Relaxed structures from a DFT study of these cases:
- TiCl4 adsorbed on a full inhibitor layer of bis(dimethylamino)dimethylsilane (bound by SiMe2(NMe2)2 → SiC4H12N* + C2H6N*; 1.1 per nm²) on bare TiN(100)
- the reaction TiCl4 → TiCl3* + Cl* at a full inhibitor layer of bis(dimethylamino)dimethylsilane (bound by SiMe2(NMe2)2 → SiC4H12N* + C2H6N*; 1.1 per nm²) on bare TiN(100)
- TiCl4 adsorbed on a full inhibitor layer of bis(dimethylamino)dimethylsilane (bound by SiMe2(NMe2)2 → SiC4H12N* + C2H6N*; 1.1 per nm²), less one molecule per cell, on bare TiN(100)
- the reaction TiCl4 → TiCl3* + Cl* at a full inhibitor layer of bis(dimethylamino)dimethylsilane (bound by SiMe2(NMe2)2 → SiC4H12N* + C2H6N*; 1.1 per nm²), less one molecule per cell, on bare TiN(100)

They can include metastable forms and reference structures, such as a clean host or a free molecule. Learned potentials proposed many of the starting structures, and made any amorphous part.

A slab (C6Cl4H18N82SiTi81), relaxed in r2SCAN+rVV10 with the first 80 atoms held:
192
Lattice="13.3585 0 0 0 13.3585 0 0 0 22.5" pbc="T T F"
N 0 0 6
N 6.679 0 6
Ti 4.676 0.668 6
Ti 11.355 0.668 6
N 2.672 1.336 6
N 9.351 1.336 6
Ti 0.668 2.004 6
Ti 7.347 2.004 6
N 5.343 2.672 6
N 12.023 2.672 6
Ti 3.34 3.34 6
Ti 10.019 3.34 6
N 1.336 4.008 6
N 8.015 4.008 6
Ti 6.011 4.676 6
Ti 12.691 4.676 6
N 4.008 5.343 6
N 10.687 5.343 6
Ti 2.004 6.011 6
Ti 8.683 6.011 6
N 0 6.679 6
N 6.679 6.679 6
Ti 4.676 7.347 6
Ti 11.355 7.347 6
N 2.672 8.015 6
N 9.351 8.015 6
Ti 0.668 8.683 6
Ti 7.347 8.683 6
N 5.343 9.351 6
N 12.023 9.351 6
Ti 3.34 10.019 6
Ti 10.019 10.019 6
N 1.336 10.687 6
N 8.015 10.687 6
Ti 6.011 11.355 6
Ti 12.691 11.355 6
N 4.008 12.023 6
N 10.687 12.023 6
Ti 2.004 12.691 6
Ti 8.683 12.691 6
Ti 0 0 8.112
Ti 6.679 0 8.112
N 4.676 0.668 8.112
N 11.355 0.668 8.112
Ti 2.672 1.336 8.112
Ti 9.351 1.336 8.112
N 0.668 2.004 8.112
N 7.347 2.004 8.112
Ti 5.343 2.672 8.112
Ti 12.023 2.672 8.112
N 3.34 3.34 8.112
N 10.019 3.34 8.112
Ti 1.336 4.008 8.112
Ti 8.015 4.008 8.112
N 6.011 4.676 8.112
N 12.691 4.676 8.112
Ti 4.008 5.343 8.112
Ti 10.687 5.343 8.112
N 2.004 6.011 8.112
N 8.683 6.011 8.112
Ti 0 6.679 8.112
Ti 6.679 6.679 8.112
N 4.676 7.347 8.112
N 11.355 7.347 8.112
Ti 2.672 8.015 8.112
Ti 9.351 8.015 8.112
N 0.668 8.683 8.112
N 7.347 8.683 8.112
Ti 5.343 9.351 8.112
Ti 12.023 9.351 8.112
N 3.34 10.019 8.112
N 10.019 10.019 8.112
Ti 1.336 10.687 8.112
Ti 8.015 10.687 8.112
N 6.011 11.355 8.112
N 12.691 11.355 8.112
Ti 4.008 12.023 8.112
Ti 10.687 12.023 8.112
N 2.004 12.691 8.112
N 8.683 12.691 8.112
N 0 0.001 10.235
Ti 4.701 0.661 10.221
Ti 11.361 0.681 10.212
N 2.673 1.334 10.24
N 9.356 1.34 10.233
Ti 0.655 2.03 10.223
Ti 7.344 1.988 10.227
N 5.343 2.669 10.235
Ti 3.327 3.332 10.223
Ti 10.048 3.356 10.217
N 8.02 4.008 10.234
Ti 6.005 4.668 10.222
N 4.002 5.352 10.237
Ti 1.977 5.998 10.222
Ti 8.702 6.016 10.214
N 6.679 6.679 10.234
Ti 11.374 7.32 10.224
Ti 4.676 7.376 10.201
N 2.668 8.014 10.235
N 9.345 8.018 10.24
Ti 0.66 8.67 10.219
Ti 7.302 8.701 10.214
N 12.021 9.347 10.235
Ti 3.38 10.018 10.225
Ti 10.021 10.008 10.212
N 1.342 10.683 10.236
N 8.016 10.684 10.235
Ti 6.004 11.35 10.237
Ti 12.688 11.354 10.203
N 4.01 12.027 10.239
N 10.682 12.024 10.235
Ti 2.011 12.696 10.224
Ti 8.658 12.692 10.229
N 6.679 13.352 10.239
N 12.024 2.681 10.261
N 1.327 4.012 10.265
N 10.695 5.343 10.262
N 0 6.672 10.265
N 5.343 9.354 10.257
Ti 12.689 4.679 10.433
Ti 2.594 1.344 12.223
Ti 9.357 1.349 12.22
Ti 5.367 2.763 12.234
Ti 8.015 4.003 12.216
Ti 4.004 5.354 12.218
Ti 6.675 6.666 12.219
Ti 2.688 8.03 12.225
Ti 9.349 8.028 12.221
Ti 12.011 9.371 12.225
Ti 1.313 10.692 12.216
Ti 8.018 10.67 12.223
Ti 3.974 11.939 12.237
Ti 10.677 12.024 12.222
Ti 13.357 13.328 12.223
N 11.349 0.634 12.331
N 0.679 1.975 12.348
N 3.369 3.331 12.337
N 9.996 3.329 12.332
N 2.029 6.033 12.337
N 8.65 6.027 12.331
N 4.669 7.329 12.318
N 11.337 7.377 12.33
N 0.674 8.721 12.335
N 6.014 11.356 12.344
Ti 6.806 13.341 12.315
N 7.351 2.012 12.364
Ti 12.013 2.604 12.37
Ti 1.4 4.008 12.373
N 6.012 4.686 12.396
Ti 10.615 5.364 12.369
Ti 0.024 6.748 12.376
N 7.35 8.679 12.358
N 3.334 10.02 12.366
N 10.015 10.015 12.383
N 12.685 11.353 12.379
N 2.002 12.687 12.383
N 8.707 12.682 12.392
N 12.686 4.681 12.482
Ti 5.355 9.328 12.557
N 4.666 0.67 12.683
Si 4.957 0.6 14.401
Ti 12.666 4.689 14.433
N 5.265 9.135 14.523
N 6.649 0.047 14.629
H 5.378 3.086 14.747
H 3.164 9.077 14.668
H 7.49 1.985 14.847
H 3.869 11.709 14.83
Cl 11.932 2.458 14.886
Cl 1.533 3.959 14.897
Cl 10.442 5.421 14.881
Cl 0.053 6.912 14.884
H 7.334 9.144 14.913
H 6.148 11.349 14.851
H 8.628 0.641 15.033
H 7.873 11.741 15.021
C 7.606 0.981 15.244
C 4.794 2.277 15.207
H 3.753 2.604 15.215
H 3.978 7.565 15.152
C 4.053 8.669 15.161
C 6.852 12.081 15.24
C 3.826 12.728 15.241
H 2.786 13.062 15.194
C 6.404 8.757 15.331
H 6.512 7.658 15.406
H 5.139 2.219 16.245
H 4.004 8.979 16.215
H 7.487 1.007 16.334
H 6.753 12.134 16.332
H 4.104 12.632 16.295
H 6.307 9.131 16.362

A slab (C6Cl4H18N82SiTi81), relaxed in r2SCAN+rVV10 with the first 80 atoms held:
192
Lattice="13.3585 0 0 0 13.3585 0 0 0 22.5" pbc="T T F"
N 0 0 6
N 6.679 0 6
Ti 4.676 0.668 6
Ti 11.355 0.668 6
N 2.672 1.336 6
N 9.351 1.336 6
Ti 0.668 2.004 6
Ti 7.347 2.004 6
N 5.343 2.672 6
N 12.023 2.672 6
Ti 3.34 3.34 6
Ti 10.019 3.34 6
N 1.336 4.008 6
N 8.015 4.008 6
Ti 6.011 4.676 6
Ti 12.691 4.676 6
N 4.008 5.343 6
N 10.687 5.343 6
Ti 2.004 6.011 6
Ti 8.683 6.011 6
N 0 6.679 6
N 6.679 6.679 6
Ti 4.676 7.347 6
Ti 11.355 7.347 6
N 2.672 8.015 6
N 9.351 8.015 6
Ti 0.668 8.683 6
Ti 7.347 8.683 6
N 5.343 9.351 6
N 12.023 9.351 6
Ti 3.34 10.019 6
Ti 10.019 10.019 6
N 1.336 10.687 6
N 8.015 10.687 6
Ti 6.011 11.355 6
Ti 12.691 11.355 6
N 4.008 12.023 6
N 10.687 12.023 6
Ti 2.004 12.691 6
Ti 8.683 12.691 6
Ti 0 0 8.112
Ti 6.679 0 8.112
N 4.676 0.668 8.112
N 11.355 0.668 8.112
Ti 2.672 1.336 8.112
Ti 9.351 1.336 8.112
N 0.668 2.004 8.112
N 7.347 2.004 8.112
Ti 5.343 2.672 8.112
Ti 12.023 2.672 8.112
N 3.34 3.34 8.112
N 10.019 3.34 8.112
Ti 1.336 4.008 8.112
Ti 8.015 4.008 8.112
N 6.011 4.676 8.112
N 12.691 4.676 8.112
Ti 4.008 5.343 8.112
Ti 10.687 5.343 8.112
N 2.004 6.011 8.112
N 8.683 6.011 8.112
Ti 0 6.679 8.112
Ti 6.679 6.679 8.112
N 4.676 7.347 8.112
N 11.355 7.347 8.112
Ti 2.672 8.015 8.112
Ti 9.351 8.015 8.112
N 0.668 8.683 8.112
N 7.347 8.683 8.112
Ti 5.343 9.351 8.112
Ti 12.023 9.351 8.112
N 3.34 10.019 8.112
N 10.019 10.019 8.112
Ti 1.336 10.687 8.112
Ti 8.015 10.687 8.112
N 6.011 11.355 8.112
N 12.691 11.355 8.112
Ti 4.008 12.023 8.112
Ti 10.687 12.023 8.112
N 2.004 12.691 8.112
N 8.683 12.691 8.112
Ti 4.698 0.659 10.225
Ti 11.362 0.679 10.21
N 2.672 1.333 10.242
N 9.354 1.337 10.233
Ti 0.659 2.033 10.229
Ti 7.344 1.988 10.226
N 5.342 2.669 10.237
Ti 3.325 3.332 10.227
Ti 10.042 3.348 10.222
N 8.018 4.007 10.236
Ti 6.002 4.671 10.22
N 4.007 5.352 10.235
Ti 1.999 5.997 10.217
Ti 8.706 6.011 10.221
N 0.001 6.675 10.249
N 6.683 6.679 10.235
Ti 4.683 7.376 10.197
Ti 11.363 7.354 10.22
N 2.665 8.018 10.233
N 9.341 8.018 10.24
Ti 0.641 8.697 10.217
Ti 7.307 8.702 10.217
Ti 3.381 10.016 10.226
Ti 10.047 9.998 10.209
N 1.343 10.687 10.237
N 8.021 10.682 10.236
Ti 12.678 11.33 10.201
Ti 5.997 11.352 10.237
N 4.006 12.027 10.238
N 10.681 12.023 10.236
Ti 2.009 12.692 10.228
Ti 8.655 12.69 10.231
N 0 13.354 10.238
N 6.678 13.352 10.24
N 12.024 2.678 10.255
N 1.329 4.014 10.255
N 10.692 5.348 10.256
N 12.021 9.349 10.26
N 5.345 9.354 10.256
Ti 12.678 4.663 10.382
Ti 9.354 1.343 12.221
Ti 2.592 1.35 12.226
Ti 5.359 2.765 12.233
Ti 8.018 4.001 12.221
Ti 4.001 5.358 12.219
Ti 6.682 6.664 12.222
Ti 0.03 6.788 12.238
Ti 2.697 8.026 12.22
Ti 9.356 8.027 12.226
Ti 1.305 10.68 12.224
Ti 8.014 10.672 12.219
Ti 3.97 11.936 12.241
Ti 10.677 12.017 12.225
Ti 0.001 13.331 12.221
N 11.341 0.61 12.311
Ti 1.404 4.022 12.337
Ti 10.619 5.368 12.339
N 4.672 7.329 12.319
N 11.353 7.358 12.314
N 0.685 8.696 12.344
N 10.001 10.018 12.341
N 6.014 11.356 12.344
N 12.689 11.365 12.326
Ti 6.803 13.344 12.316
N 0.677 1.978 12.368
N 7.347 2.013 12.362
Ti 12.008 2.595 12.378
N 3.36 3.337 12.359
N 9.996 3.329 12.351
N 6.01 4.685 12.395
N 2.013 6.045 12.351
N 8.657 6.024 12.355
N 7.351 8.68 12.357
N 3.337 10.019 12.364
N 1.999 12.686 12.382
N 8.704 12.679 12.392
N 12.689 4.69 12.461
Ti 12 9.374 12.452
Ti 5.36 9.325 12.56
N 4.663 0.671 12.677
Si 4.928 0.552 14.397
Ti 12.548 4.339 14.372
N 5.281 9.133 14.522
N 6.636 0.054 14.63
H 3.18 9.083 14.675
H 3.923 11.599 14.746
H 5.235 3.034 14.832
Cl 12.034 9.367 14.808
H 6.203 11.342 14.847
H 7.41 2.021 14.856
Cl 11.863 2.2 14.93
Cl 10.652 5.539 14.933
H 7.353 9.139 14.911
H 8.592 0.717 15.048
Cl 1.434 4.243 14.969
H 7.914 11.791 15.031
H 2.787 12.899 15.149
H 3.616 2.482 15.229
H 3.993 7.574 15.171
C 4.069 8.678 15.169
C 6.881 12.095 15.242
C 3.838 12.606 15.181
C 7.557 1.02 15.252
C 4.67 2.192 15.254
C 6.422 8.755 15.33
H 6.526 7.656 15.408
H 4.025 8.999 16.22
H 4.124 12.485 16.231
H 7.43 1.04 16.341
H 4.976 2.117 16.303
H 6.771 12.143 16.333
H 6.326 9.132 16.359

A slab (C6Cl4H18N82SiTi81, net moment 1.1 μB), relaxed in r2SCAN+rVV10 with the first 80 atoms held:
192
Lattice="13.3585 0 0 0 13.3585 0 0 0 22.5" pbc="T T F"
N 0 0 6
N 6.679 0 6
Ti 4.676 0.668 6
Ti 11.355 0.668 6
N 2.672 1.336 6
N 9.351 1.336 6
Ti 0.668 2.004 6
Ti 7.347 2.004 6
N 5.343 2.672 6
N 12.023 2.672 6
Ti 3.34 3.34 6
Ti 10.019 3.34 6
N 1.336 4.008 6
N 8.015 4.008 6
Ti 6.011 4.676 6
Ti 12.691 4.676 6
N 4.008 5.343 6
N 10.687 5.343 6
Ti 2.004 6.011 6
Ti 8.683 6.011 6
N 0 6.679 6
N 6.679 6.679 6
Ti 4.676 7.347 6
Ti 11.355 7.347 6
N 2.672 8.015 6
N 9.351 8.015 6
Ti 0.668 8.683 6
Ti 7.347 8.683 6
N 5.343 9.351 6
N 12.023 9.351 6
Ti 3.34 10.019 6
Ti 10.019 10.019 6
N 1.336 10.687 6
N 8.015 10.687 6
Ti 6.011 11.355 6
Ti 12.691 11.355 6
N 4.008 12.023 6
N 10.687 12.023 6
Ti 2.004 12.691 6
Ti 8.683 12.691 6
Ti 0 0 8.112
Ti 6.679 0 8.112
N 4.676 0.668 8.112
N 11.355 0.668 8.112
Ti 2.672 1.336 8.112
Ti 9.351 1.336 8.112
N 0.668 2.004 8.112
N 7.347 2.004 8.112
Ti 5.343 2.672 8.112
Ti 12.023 2.672 8.112
N 3.34 3.34 8.112
N 10.019 3.34 8.112
Ti 1.336 4.008 8.112
Ti 8.015 4.008 8.112
N 6.011 4.676 8.112
N 12.691 4.676 8.112
Ti 4.008 5.343 8.112
Ti 10.687 5.343 8.112
N 2.004 6.011 8.112
N 8.683 6.011 8.112
Ti 0 6.679 8.112
Ti 6.679 6.679 8.112
N 4.676 7.347 8.112
N 11.355 7.347 8.112
Ti 2.672 8.015 8.112
Ti 9.351 8.015 8.112
N 0.668 8.683 8.112
N 7.347 8.683 8.112
Ti 5.343 9.351 8.112
Ti 12.023 9.351 8.112
N 3.34 10.019 8.112
N 10.019 10.019 8.112
Ti 1.336 10.687 8.112
Ti 8.015 10.687 8.112
N 6.011 11.355 8.112
N 12.691 11.355 8.112
Ti 4.008 12.023 8.112
Ti 10.687 12.023 8.112
N 2.004 12.691 8.112
N 8.683 12.691 8.112
Ti 4.699 0.659 10.23
Ti 11.362 0.681 10.214
N 2.673 1.332 10.24
N 9.356 1.338 10.234
Ti 0.661 2.033 10.227
Ti 7.346 1.989 10.225
N 5.343 2.669 10.237
Ti 3.326 3.332 10.224
Ti 10.041 3.35 10.219
N 8.018 4.008 10.235
Ti 6.004 4.672 10.22
N 4.006 5.353 10.235
Ti 1.993 5.999 10.217
Ti 8.707 6.013 10.22
N 6.683 6.68 10.235
Ti 4.683 7.376 10.197
Ti 11.371 7.352 10.222
N 2.665 8.017 10.235
N 9.343 8.019 10.241
Ti 0.641 8.698 10.213
Ti 7.305 8.703 10.216
Ti 3.381 10.016 10.227
Ti 10.048 10 10.209
N 1.343 10.686 10.239
N 8.021 10.683 10.235
Ti 12.679 11.33 10.2
Ti 5.997 11.353 10.237
N 4.006 12.026 10.239
N 10.681 12.024 10.236
Ti 2.008 12.691 10.231
Ti 8.657 12.691 10.231
N -0.001 13.355 10.238
N 6.679 13.352 10.239
N 12.022 2.674 10.255
N 1.329 4.014 10.254
N 10.693 5.349 10.254
N 0.001 6.674 10.264
N 12.021 9.349 10.261
N 5.344 9.354 10.256
Ti 12.68 4.666 10.388
Ti 2.592 1.35 12.226
Ti 9.355 1.347 12.223
Ti 5.361 2.765 12.233
Ti 8.017 4.002 12.22
Ti 4.003 5.358 12.218
Ti 6.681 6.665 12.221
Ti 2.694 8.025 12.221
Ti 9.355 8.029 12.226
Ti 1.306 10.685 12.225
Ti 8.014 10.674 12.219
Ti 3.971 11.937 12.243
Ti 10.679 12.022 12.226
Ti 0.002 13.335 12.223
N 11.345 0.622 12.324
N 3.365 3.335 12.35
N 9.998 3.332 12.345
Ti 1.411 4.02 12.344
Ti 10.612 5.371 12.344
N 2.021 6.044 12.342
N 8.653 6.026 12.347
Ti 0.026 6.77 12.287
N 4.671 7.33 12.317
N 11.347 7.367 12.309
N 0.683 8.694 12.346
N 10.001 10.02 12.337
N 6.014 11.356 12.343
N 12.69 11.367 12.323
Ti 6.805 13.345 12.316
N 0.678 1.981 12.359
N 7.349 2.014 12.362
Ti 12.006 2.589 12.363
N 6.011 4.685 12.395
N 7.351 8.682 12.356
N 3.335 10.019 12.365
N 1.999 12.687 12.384
N 8.705 12.68 12.392
N 12.687 4.684 12.453
Ti 12.001 9.375 12.459
Ti 5.36 9.324 12.561
N 4.666 0.671 12.673
Si 4.932 0.555 14.395
Ti 12.603 4.513 14.373
N 5.278 9.128 14.521
N 6.638 0.052 14.627
H 3.176 9.074 14.674
H 3.912 11.608 14.744
H 5.248 3.038 14.822
Cl 12.022 9.404 14.805
H 6.199 11.341 14.845
H 7.414 2.017 14.857
Cl 11.913 2.306 14.937
Cl 1.507 4.178 14.926
Cl 10.584 5.557 14.902
H 7.35 9.14 14.914
H 8.596 0.712 15.047
H 7.912 11.786 15.03
C 4.682 2.198 15.247
H 3.629 2.49 15.228
H 3.992 7.564 15.162
C 4.066 8.668 15.165
C 6.88 12.092 15.24
C 3.837 12.615 15.18
H 2.787 12.917 15.153
C 7.561 1.016 15.251
C 6.419 8.752 15.329
H 6.527 7.653 15.404
H 4.021 8.984 16.217
H 4.126 12.491 16.228
H 7.434 1.034 16.34
H 4.993 2.123 16.294
H 6.769 12.141 16.33
H 6.321 9.125 16.359
